Relaxed structures from a DFT study of OOH adsorbed on W(110)

They can include metastable forms and reference structures, such as a clean host or a free molecule. Learned potentials proposed many of the starting structures, and made any amorphous part.

A slab (HO2W64), relaxed in rev-vdW-DF2 with the first 32 atoms held:
67
Lattice="10.9878 0 0 -3.6626 10.3594 0 0 0 22.5" pbc="T T F"
W 0 0 6
W 2.747 0 6
W 5.494 0 6
W 8.241 0 6
W -0.916 2.59 6
W 1.831 2.59 6
W 4.578 2.59 6
W 7.325 2.59 6
W -1.831 5.18 6
W 0.916 5.18 6
W 3.663 5.18 6
W 6.41 5.18 6
W -2.747 7.769 6
W 0 7.769 6
W 2.747 7.769 6
W 5.494 7.769 6
W 0.916 1.295 8.243
W 3.663 1.295 8.243
W 6.41 1.295 8.243
W 9.156 1.295 8.243
W 0 3.885 8.243
W 2.747 3.885 8.243
W 5.494 3.885 8.243
W 8.241 3.885 8.243
W -0.916 6.475 8.243
W 1.831 6.475 8.243
W 4.578 6.475 8.243
W 7.325 6.475 8.243
W -1.831 9.064 8.243
W 0.916 9.064 8.243
W 3.663 9.064 8.243
W 6.41 9.064 8.243
W 2.745 0 10.485
W 5.492 0 10.49
W 8.242 0 10.487
W 10.968 0.014 10.499
W -0.914 2.592 10.48
W 1.834 2.589 10.488
W 4.58 2.589 10.484
W 7.345 2.576 10.499
W -1.833 5.182 10.489
W 0.916 5.181 10.489
W 3.663 5.179 10.491
W 6.41 5.178 10.485
W -2.748 7.771 10.485
W -0.001 7.769 10.491
W 2.746 7.767 10.486
W 5.495 7.768 10.49
W 0.927 1.306 12.642
W 6.395 1.273 12.642
W 0.017 3.909 12.631
W 8.246 3.9 12.642
W 3.646 9.041 12.644
W 6.395 9.045 12.642
W 3.659 1.294 12.651
W 2.756 3.888 12.655
W 5.498 3.875 12.652
W -0.915 6.485 12.655
W 1.834 6.478 12.661
W 4.579 6.466 12.659
W 7.326 6.471 12.651
W -1.841 9.066 12.652
W 0.907 9.062 12.659
W 9.158 1.298 12.853
O 9.255 1.474 14.764
H 4.427 10.342 15.125
O 8.567 0.606 15.731

A slab (HO2W64), relaxed in rev-vdW-DF2 with the first 32 atoms held:
67
Lattice="10.9878 0 0 -3.6626 10.3594 0 0 0 22.5" pbc="T T F"
W 0 0 6
W 2.747 0 6
W 5.494 0 6
W 8.241 0 6
W -0.916 2.59 6
W 1.831 2.59 6
W 4.578 2.59 6
W 7.325 2.59 6
W -1.831 5.18 6
W 0.916 5.18 6
W 3.663 5.18 6
W 6.41 5.18 6
W -2.747 7.769 6
W 0 7.769 6
W 2.747 7.769 6
W 5.494 7.769 6
W 0.916 1.295 8.243
W 3.663 1.295 8.243
W 6.41 1.295 8.243
W 9.156 1.295 8.243
W 0 3.885 8.243
W 2.747 3.885 8.243
W 5.494 3.885 8.243
W 8.241 3.885 8.243
W -0.916 6.475 8.243
W 1.831 6.475 8.243
W 4.578 6.475 8.243
W 7.325 6.475 8.243
W -1.831 9.064 8.243
W 0.916 9.064 8.243
W 3.663 9.064 8.243
W 6.41 9.064 8.243
W 0.001 0 10.492
W 5.493 0.002 10.49
W 8.242 0.002 10.486
W -0.916 2.589 10.489
W 1.833 2.587 10.489
W 4.577 2.592 10.485
W 7.325 2.591 10.491
W 0.914 5.178 10.48
W 3.642 5.193 10.499
W 6.408 5.18 10.484
W 9.154 5.181 10.488
W -2.745 7.769 10.485
W 0.019 7.755 10.498
W 2.746 7.77 10.487
W 5.496 7.769 10.49
W -0.914 10.358 10.485
W -0.018 3.861 12.631
W 2.744 3.866 12.643
W -0.924 6.462 12.643
W 4.597 6.498 12.64
W 0.929 9.08 12.643
W 3.678 9.088 12.644
W 0.915 1.284 12.656
W 3.661 1.298 12.651
W 6.408 1.303 12.658
W 9.153 1.291 12.661
W 5.491 3.895 12.652
W 8.232 3.883 12.655
W 7.33 6.475 12.65
W -1.822 9.061 12.652
W 6.418 9.067 12.66
W 1.831 6.47 12.85
O 1.809 6.239 14.759
H 3.086 7.642 15.1
O 2.632 7.002 15.709

A slab (HO2W64), relaxed in rev-vdW-DF2 with the first 32 atoms held:
67
Lattice="10.9878 0 0 -3.6626 10.3594 0 0 0 22.5" pbc="T T F"
W 0 0 6
W 2.747 0 6
W 5.494 0 6
W 8.241 0 6
W -0.916 2.59 6
W 1.831 2.59 6
W 4.578 2.59 6
W 7.325 2.59 6
W -1.831 5.18 6
W 0.916 5.18 6
W 3.663 5.18 6
W 6.41 5.18 6
W -2.747 7.769 6
W 0 7.769 6
W 2.747 7.769 6
W 5.494 7.769 6
W 0.916 1.295 8.243
W 3.663 1.295 8.243
W 6.41 1.295 8.243
W 9.156 1.295 8.243
W 0 3.885 8.243
W 2.747 3.885 8.243
W 5.494 3.885 8.243
W 8.241 3.885 8.243
W -0.916 6.475 8.243
W 1.831 6.475 8.243
W 4.578 6.475 8.243
W 7.325 6.475 8.243
W -1.831 9.064 8.243
W 0.916 9.064 8.243
W 3.663 9.064 8.243
W 6.41 9.064 8.243
W 2.746 0 10.482
W 8.224 0.01 10.498
W -0.909 2.588 10.499
W 1.834 2.595 10.489
W 4.604 2.571 10.496
W 7.326 2.581 10.504
W -1.825 5.178 10.494
W 0.926 5.175 10.485
W 3.665 5.175 10.487
W 6.403 5.185 10.477
W -2.747 7.768 10.488
W 0.001 7.763 10.49
W 2.75 7.765 10.492
W 5.495 7.771 10.485
W 1.831 10.352 10.472
W 7.32 10.357 10.487
W 0.998 1.241 12.642
W 3.683 1.283 12.638
W 5.505 3.905 12.635
W -0.91 6.482 12.643
W 0.922 9.046 12.63
W 3.672 9.051 12.633
W 9.214 1.305 12.685
W 0.013 3.87 12.715
W 2.734 3.873 12.655
W 8.197 3.949 12.65
W 1.836 6.454 12.655
W 4.582 6.473 12.653
W 7.327 6.484 12.652
W -1.828 9.056 12.658
W 6.409 9.081 12.654
W 6.413 1.294 12.888
O 9.518 2.978 13.878
O 6.56 1.315 14.799
H 7.061 1.985 15.299

A slab (HO2W64), relaxed in rev-vdW-DF2 with the first 32 atoms held:
67
Lattice="10.9878 0 0 -3.6626 10.3594 0 0 0 22.5" pbc="T T F"
W 0 0 6
W 2.747 0 6
W 5.494 0 6
W 8.241 0 6
W -0.916 2.59 6
W 1.831 2.59 6
W 4.578 2.59 6
W 7.325 2.59 6
W -1.831 5.18 6
W 0.916 5.18 6
W 3.663 5.18 6
W 6.41 5.18 6
W -2.747 7.769 6
W 0 7.769 6
W 2.747 7.769 6
W 5.494 7.769 6
W 0.916 1.295 8.243
W 3.663 1.295 8.243
W 6.41 1.295 8.243
W 9.156 1.295 8.243
W 0 3.885 8.243
W 2.747 3.885 8.243
W 5.494 3.885 8.243
W 8.241 3.885 8.243
W -0.916 6.475 8.243
W 1.831 6.475 8.243
W 4.578 6.475 8.243
W 7.325 6.475 8.243
W -1.831 9.064 8.243
W 0.916 9.064 8.243
W 3.663 9.064 8.243
W 6.41 9.064 8.243
W 2.744 0.001 10.489
W 8.221 0.013 10.499
W 10.986 0.001 10.485
W -0.913 2.59 10.49
W 1.833 2.59 10.485
W 4.598 2.575 10.499
W 7.326 2.588 10.487
W -1.83 5.181 10.486
W 0.917 5.18 10.491
W 3.663 5.179 10.484
W 6.409 5.182 10.49
W -2.747 7.77 10.492
W -0.001 7.769 10.489
W 2.749 7.768 10.488
W 5.493 7.771 10.485
W 1.83 10.357 10.48
W 3.647 1.286 12.642
W 9.168 1.313 12.643
W 5.51 3.91 12.641
W 8.258 3.908 12.644
W 0.899 9.04 12.631
W 3.654 9.052 12.643
W 0.919 1.295 12.651
W 0.009 3.887 12.658
W 2.758 3.885 12.652
W -0.918 6.471 12.661
W 1.833 6.465 12.655
W 4.578 6.479 12.651
W 7.325 6.484 12.66
W -1.841 9.06 12.656
W 6.404 9.072 12.652
W 6.407 1.293 12.852
O 6.222 1.189 14.762
H 7.121 2.858 15.104
O 6.695 2.201 15.715
